Relaxed crystal structures

BaP2O6 (P21/c), relaxed in r2SCAN+rVV10:
{"group": "P2_1/c", "cell": {"a": 7.447, "b": 6.919, "c": 11.687, "beta": 124.58}, "sites": [["Ba", "4e", 0.1831, 0.0942, 0.322], ["P", "4e", 0.2038, 0.707, 0.5768], ["P", "4e", 0.4586, 0.6062, 0.3367], ["O", "4e", 0.0595, 0.6896, 0.6269], ["O", "4e", 0.1113, 0.7256, 0.9331], ["O", "4e", 0.2919, 0.031, 0.8198], ["O", "4e", 0.3127, 0.0027, 0.1029], ["O", "4e", 0.4069, 0.657, 0.1834], ["O", "4e", 0.5008, 0.7078, 0.9125]]}

BeP2O6 (P43212), relaxed in r2SCAN+rVV10:
{"group": "P4_32_12", "cell": {"a": 7.271, "c": 7.843}, "sites": [["Be", "4a", 0.0855, 0.0855, 0], ["P", "8b", 0.1198, 0.6816, 0.0153], ["O", "8b", 0.0732, 0.383, 0.4402], ["O", "8b", 0.1108, 0.8781, 0.0627], ["O", "8b", 0.1173, 0.2269, 0.156]]}

MgP2O6 (C2/c), relaxed in r2SCAN+rVV10:
{"group": "C2/c", "cell": {"a": 11.641, "b": 8.231, "c": 9.925, "beta": 118.93}, "sites": [["Mg", "4e", 0, 0.0544, 0.25], ["Mg", "4d", 0.25, 0.25, 0.5], ["P", "8f", 0.0112, 0.2619, 0.9777], ["P", "8f", 0.1974, 0.4919, 0.1987], ["O", "8f", 0.2336, 0.4233, 0.3507], ["O", "8f", 0.2991, 0.5849, 0.1783], ["O", "8f", 0.0729, 0.6059, 0.1513], ["O", "8f", 0.1481, 0.3538, 0.0691], ["O", "8f", 0.0316, 0.1184, 0.9042], ["O", "8f", 0.9515, 0.2424, 0.0819]]}

BeP2O6 (I41/a), relaxed in r2SCAN+rVV10:
{"group": "I4_1/a", "origin": 2, "cell": {"a": 12.388, "c": 13.158}, "sites": [["P", "16f", 0.0618, 0.3931, 0.173], ["Be", "16f", 0.1596, 0.6122, 0.1301], ["P", "16f", 0.3889, 0.6412, 0.0839], ["O", "16f", 0.1236, 0.3122, 0.1005], ["O", "16f", 0.0912, 0.5026, 0.1383], ["O", "16f", 0.1387, 0.6821, 0.2321], ["O", "16f", 0.1145, 0.6742, 0.0317], ["O", "16f", 0.2885, 0.5884, 0.1205], ["O", "16f", 0.4798, 0.6226, 0.1671]]}

BeP2O6 (C2221), relaxed in r2SCAN+rVV10:
{"group": "C222_1", "cell": {"a": 7.058, "b": 14.771, "c": 14.016}, "sites": [["Be", "4b", 0, 0.0613, 0.25], ["Be", "8c", 0.213, 0.3048, 0.416], ["P", "8c", 0.0108, 0.0575, 0.9168], ["P", "8c", 0.2034, 0.3022, 0.7547], ["P", "8c", 0.2059, 0.3069, 0.0808], ["O", "4a", 0.9138, 0, 0], ["O", "4b", 0, 0.6523, 0.25], ["O", "8c", 0.0057, 0.3333, 0.0972], ["O", "8c", 0.0748, 0.0012, 0.1626], ["O", "8c", 0.1574, 0.1165, 0.9615], ["O", "8c", 0.1678, 0.1128, 0.6213], ["O", "8c", 0.1667, 0.1256, 0.2873], ["O", "8c", 0.1962, 0.2171, 0.8118], ["O", "8c", 0.2301, 0.2155, 0.4824], ["O", "8c", 0.2397, 0.2778, 0.6458]]}

MgP2O6 (P43212), relaxed in r2SCAN+rVV10:
{"group": "P4_32_12", "cell": {"a": 4.711, "c": 20.955}, "sites": [["Mg", "4a", 0.3159, 0.3159, 0], ["P", "8b", 0.3491, 0.3248, 0.3362], ["O", "8b", 0.1996, 0.1631, 0.0825], ["O", "8b", 0.2332, 0.1429, 0.3949], ["O", "8b", 0.2485, 0.2032, 0.7247]]}
